Relaxed crystal structures

Rb2HgSnTe4 (I-42m), relaxed in r2SCAN+rVV10:
{"group": "I-42m", "cell": {"a": 8.789, "c": 7.418}, "sites": [["Rb", "4c", 0, 0.5, 0], ["Hg", "2a", 0, 0, 0], ["Sn", "2b", 0, 0, 0.5], ["Te", "8i", 0.1726, 0.1726, 0.2615]]}

Tl2Hg3Te4 (C2/c), relaxed in r2SCAN+rVV10:
{"group": "C2/c", "cell": {"a": 12.718, "b": 7.432, "c": 13.809, "beta": 117.38}, "sites": [["Tl", "8f", 0.1561, 0.0887, 0.0424], ["Hg", "4e", 0, 0.1399, 0.25], ["Hg", "8f", 0.0571, 0.3749, 0.6521], ["Te", "8f", 0.1064, 0.3658, 0.4368], ["Te", "8f", 0.1872, 0.0964, 0.7698]]}

CsDyHgTe3 (Cmcm), relaxed in r2SCAN+rVV10:
{"group": "Cmcm", "cell": {"a": 4.473, "b": 16.699, "c": 11.725}, "sites": [["Cs", "4c", 0, 0.2494, 0.25], ["Dy", "4a", 0, 0, 0], ["Hg", "4c", 0, 0.5452, 0.25], ["Te", "4c", 0, 0.9355, 0.25], ["Te", "8f", 0, 0.3742, 0.5422]]}

Cs2HgSnTe4 (I-42m), relaxed in r2SCAN+rVV10:
{"group": "I-42m", "cell": {"a": 9.072, "c": 7.539}, "sites": [["Cs", "4c", 0, 0.5, 0], ["Hg", "2a", 0, 0, 0], ["Sn", "2b", 0, 0, 0.5], ["Te", "8i", 0.1654, 0.1654, 0.2615]]}

Ag3Hg2In3Te8 (P-4), relaxed in r2SCAN+rVV10:
{"group": "P-4", "cell": {"a": 6.488, "c": 12.83}, "sites": [["Ag", "1a", 0, 0, 0], ["Ag", "2g", 0, 0.5, 0.2454], ["Hg", "1b", 0, 0, 0.5], ["Hg", "1d", 0.5, 0.5, 0.5], ["In", "1c", 0.5, 0.5, 0], ["In", "2g", 0, 0.5, 0.7504], ["Te", "4h", 0.2463, 0.2478, 0.1237], ["Te", "4h", 0.2452, 0.747, 0.3711]]}

AgHg2InTe4 (I-42m), relaxed in r2SCAN+rVV10:
{"group": "I-42m", "cell": {"a": 6.5, "c": 12.903}, "sites": [["Ag", "2a", 0, 0, 0], ["Hg", "4d", 0, 0.5, 0.25], ["In", "2b", 0, 0, 0.5], ["Te", "8i", 0.2475, 0.2475, 0.1223]]}

Hg3CdTe4 (P-43m), relaxed in r2SCAN+rVV10:
{"group": "P-43m", "cell": {"a": 6.525}, "sites": [["Hg", "3c", 0, 0.5, 0.5], ["Cd", "1a", 0, 0, 0], ["Te", "4e", 0.2496, 0.2496, 0.2496]]}

MgHg4Te5 (I-4m2), relaxed in r2SCAN+rVV10:
{"group": "I-4m2", "cell": {"a": 4.612, "c": 32.401}, "sites": [["Mg", "2a", 0, 0, 0], ["Hg", "4e", 0, 0, 0.1996], ["Hg", "4e", 0, 0, 0.401], ["Te", "2c", 0, 0.5, 0.25], ["Te", "4f", 0, 0.5, 0.0481], ["Te", "4f", 0, 0.5, 0.6493]]}

BaCaHgTe3 (Cmcm), relaxed in r2SCAN+rVV10:
{"group": "Cmcm", "cell": {"a": 4.587, "b": 15.109, "c": 11.783}, "sites": [["Ba", "4c", 0, 0.2424, 0.25], ["Ca", "4a", 0, 0, 0], ["Hg", "4c", 0, 0.5336, 0.25], ["Te", "4c", 0, 0.9176, 0.25], ["Te", "8f", 0, 0.3574, 0.5575]]}
